Relaxed structures from a DFT study of Sn at the Σ13 (510)[001] symmetric tilt grain boundary in bcc Mo

They can include metastable forms and reference structures, such as a clean host or a free molecule. Learned potentials proposed many of the starting structures, and made any amorphous part.

A slab (125 Mo and 1 Sn atoms), relaxed in r2SCAN with the first 18 atoms held:
126
Lattice="4.7262 8.0329 0 -4.7262 8.0329 0 0 0 38.15" pbc="T T F"
Mo -0.001 0.581 16.855
Mo -1.576 8.614 16.855
Mo 1.574 8.614 16.855
Mo -0.001 3.778 17.191
Mo -1.576 11.811 17.191
Mo 1.574 11.811 17.191
Mo -3.152 6.834 18.464
Mo -0.001 6.834 18.464
Mo 3.15 6.834 18.464
Mo -3.152 9.975 18.459
Mo -0.001 9.975 18.459
Mo 3.15 9.975 18.459
Mo -0.001 3.777 19.731
Mo -1.576 11.81 19.731
Mo 1.574 11.81 19.731
Mo -0.001 0.579 20.065
Mo -1.576 8.612 20.065
Mo 1.574 8.612 20.065
Mo -1.582 4.21 6.505
Mo 1.569 4.21 6.505
Mo -0.006 12.243 6.505
Mo -1.581 7.387 7.108
Mo 1.57 7.386 7.108
Mo -0.007 15.419 7.108
Mo -0.006 2.518 7.527
Mo -1.582 10.551 7.527
Mo 1.569 10.552 7.527
Mo -3.157 5.57 8.118
Mo -0.006 5.569 8.118
Mo 3.145 5.569 8.118
Mo -3.157 8.624 8.733
Mo -0.006 8.624 8.733
Mo 3.145 8.624 8.733
Mo -1.581 3.682 9.407
Mo 1.57 3.682 9.407
Mo -0.006 11.715 9.407
Mo -1.581 6.786 10.054
Mo 1.57 6.786 10.054
Mo -0.005 14.819 10.054
Mo -0.005 1.832 10.616
Mo -1.581 9.865 10.616
Mo 1.57 9.865 10.616
Mo -0.005 4.94 11.225
Mo -1.58 12.973 11.226
Mo 1.57 12.973 11.225
Mo -3.155 8.022 11.87
Mo -0.005 8.022 11.87
Mo 3.146 8.022 11.87
Mo -1.58 3.082 12.464
Mo 1.571 3.082 12.464
Mo -0.004 11.115 12.464
Mo -1.579 6.175 13.14
Mo 1.571 6.175 13.14
Mo -0.004 14.208 13.14
Mo -0.003 1.223 13.719
Mo -1.579 9.256 13.719
Mo 1.572 9.256 13.719
Mo -0.004 4.346 14.279
Mo -1.579 12.379 14.279
Mo 1.572 12.379 14.279
Mo -3.153 7.409 15.007
Mo -0.002 7.409 15.007
Mo 3.148 7.409 15.007
Mo -3.153 10.493 15.478
Mo -0.003 10.493 15.479
Mo 3.148 10.493 15.478
Mo -1.577 5.631 16.269
Mo 1.573 5.631 16.269
Mo -0.002 13.664 16.268
Mo -1.577 5.63 20.658
Mo 1.573 5.63 20.658
Mo -0.002 13.665 20.654
Mo -3.154 10.497 21.437
Mo -0.003 10.497 21.437
Mo 3.149 10.497 21.437
Mo -3.153 7.41 21.913
Mo -0.002 7.409 21.907
Mo 3.149 7.41 21.913
Mo -0.004 4.349 22.643
Mo -1.579 12.381 22.638
Mo 1.572 12.381 22.638
Mo -0.003 1.225 23.189
Mo -1.579 9.257 23.199
Mo 1.572 9.257 23.2
Mo -1.579 6.18 23.797
Mo 1.571 6.18 23.797
Mo -0.004 14.214 23.79
Mo -1.58 3.092 24.458
Mo 1.571 3.092 24.458
Mo -0.004 11.128 24.462
Mo -3.154 8.024 25.038
Mo -0.004 8.023 25.03
Mo 3.146 8.024 25.038
Mo -0.005 4.953 25.702
Mo -1.582 12.977 25.683
Mo 1.572 12.977 25.683
Mo -0.005 1.858 26.29
Mo -1.581 9.882 26.301
Mo 1.57 9.882 26.301
Mo -1.575 6.791 26.919
Mo 1.565 6.791 26.919
Mo -0.005 14.828 26.914
Mo -1.584 3.705 27.528
Mo 1.572 3.706 27.528
Mo -0.006 11.729 27.545
Mo -3.16 8.646 28.098
Mo -0.006 8.633 28.095
Mo 3.148 8.646 28.098
Mo -3.159 5.54 28.752
Mo -0.006 5.543 28.818
Mo 3.147 5.541 28.752
Mo -0.006 2.434 29.425
Mo -1.568 10.484 29.419
Mo 1.556 10.484 29.42
Mo -1.607 7.457 30.009
Mo 1.595 7.457 30.01
Mo -0.006 15.451 30.061
Mo -1.644 4.344 30.557
Mo 1.632 4.345 30.558
Mo -0.006 12.418 30.636
Mo -3.191 9.287 31.034
Mo 3.18 9.284 31.034
Mo -0.006 9.204 31.058
Mo -3.135 6.082 31.666
Mo 3.124 6.082 31.668
Sn -0.008 6.191 32.07

A slab (126 Mo and 1 Sn atoms), relaxed in r2SCAN with the first 18 atoms held:
127
Lattice="4.7262 8.0329 0 -4.7262 8.0329 0 0 0 38.15" pbc="T T F"
Mo -0.001 0.581 16.855
Mo -1.576 8.614 16.855
Mo 1.574 8.614 16.855
Mo -0.001 3.778 17.191
Mo -1.576 11.811 17.191
Mo 1.574 11.811 17.191
Mo -3.152 6.834 18.464
Mo -0.001 6.834 18.464
Mo 3.15 6.834 18.464
Mo -3.152 9.975 18.459
Mo -0.001 9.975 18.459
Mo 3.15 9.975 18.459
Mo -0.001 3.777 19.731
Mo -1.576 11.81 19.731
Mo 1.574 11.81 19.731
Mo -0.001 0.579 20.065
Mo -1.576 8.612 20.065
Mo 1.574 8.612 20.065
Mo -1.576 4.217 6.505
Mo 1.574 4.218 6.505
Mo -0.001 12.25 6.504
Mo -1.575 7.396 7.108
Mo 1.575 7.392 7.107
Mo -0.002 15.428 7.107
Mo -0.001 2.526 7.526
Mo -1.576 10.559 7.526
Mo 1.574 10.559 7.526
Mo -3.152 5.577 8.118
Mo -0.001 5.577 8.118
Mo 3.15 5.577 8.119
Mo -3.152 8.632 8.733
Mo -0.001 8.632 8.733
Mo 3.15 8.632 8.733
Mo -1.577 3.689 9.406
Mo 1.574 3.689 9.406
Mo -0.001 11.722 9.406
Mo -1.576 6.793 10.054
Mo 1.574 6.793 10.054
Mo -0.001 14.826 10.054
Mo -0.001 1.839 10.616
Mo -1.576 9.872 10.616
Mo 1.574 9.872 10.616
Mo -0.001 4.946 11.225
Mo -1.577 12.979 11.225
Mo 1.574 12.979 11.225
Mo -3.152 8.028 11.87
Mo -0.001 8.027 11.87
Mo 3.15 8.027 11.87
Mo -1.576 3.086 12.463
Mo 1.574 3.087 12.463
Mo -0.001 11.12 12.463
Mo -1.576 6.179 13.14
Mo 1.574 6.179 13.14
Mo -0.001 14.212 13.14
Mo -0.001 1.227 13.719
Mo -1.577 9.26 13.718
Mo 1.574 9.26 13.719
Mo -0.001 4.349 14.279
Mo -1.576 12.382 14.279
Mo 1.574 12.382 14.279
Mo -3.152 7.411 15.007
Mo -0.001 7.412 15.007
Mo 3.15 7.411 15.007
Mo -3.152 10.495 15.478
Mo -0.001 10.495 15.478
Mo 3.15 10.495 15.478
Mo -1.576 5.632 16.269
Mo 1.574 5.632 16.269
Mo -0.001 13.665 16.268
Mo -1.576 5.63 20.656
Mo 1.574 5.63 20.656
Mo -0.001 13.663 20.658
Mo -3.152 10.498 21.437
Mo -0.001 10.497 21.437
Mo 3.15 10.498 21.437
Mo -3.152 7.411 21.91
Mo -0.001 7.41 21.91
Mo 3.15 7.411 21.91
Mo -0.001 4.348 22.641
Mo -1.577 12.381 22.639
Mo 1.575 12.381 22.639
Mo -0.001 1.227 23.199
Mo -1.577 9.26 23.198
Mo 1.575 9.26 23.198
Mo -1.577 6.183 23.792
Mo 1.574 6.183 23.792
Mo -0.001 14.217 23.793
Mo -1.575 3.095 24.464
Mo 1.572 3.095 24.464
Mo -0.001 11.127 24.463
Mo -3.151 8.03 25.036
Mo -0.001 8.028 25.035
Mo 3.149 8.03 25.036
Mo -0.001 4.946 25.682
Mo -1.577 12.979 25.678
Mo 1.575 12.979 25.678
Mo -0.001 1.86 26.31
Mo -1.578 9.889 26.303
Mo 1.575 9.889 26.303
Mo -1.576 6.799 26.908
Mo 1.574 6.799 26.908
Mo -0.001 14.841 26.91
Mo -0.001 11.738 27.534
Mo -1.582 3.707 27.553
Mo 1.58 3.707 27.553
Mo -0.001 8.647 28.107
Mo -3.144 8.654 28.118
Mo 3.142 8.654 28.118
Mo -0.001 5.543 28.744
Mo -3.161 5.552 28.73
Mo 3.159 5.552 28.729
Mo -1.561 10.483 29.431
Mo 1.559 10.483 29.431
Mo -0.001 2.448 29.451
Mo -1.562 7.413 30.027
Mo 1.56 7.413 30.028
Mo -0.001 15.47 30.025
Mo -1.626 4.386 30.621
Mo 1.624 4.386 30.621
Mo -0.001 12.442 30.592
Mo -0.002 9.17 31.069
Mo -3.143 9.28 31.107
Mo 3.139 9.281 31.106
Mo -3.157 6.167 31.639
Mo 3.156 6.165 31.64
Mo -0.001 6.026 31.691
Sn -0.001 3.113 32.562
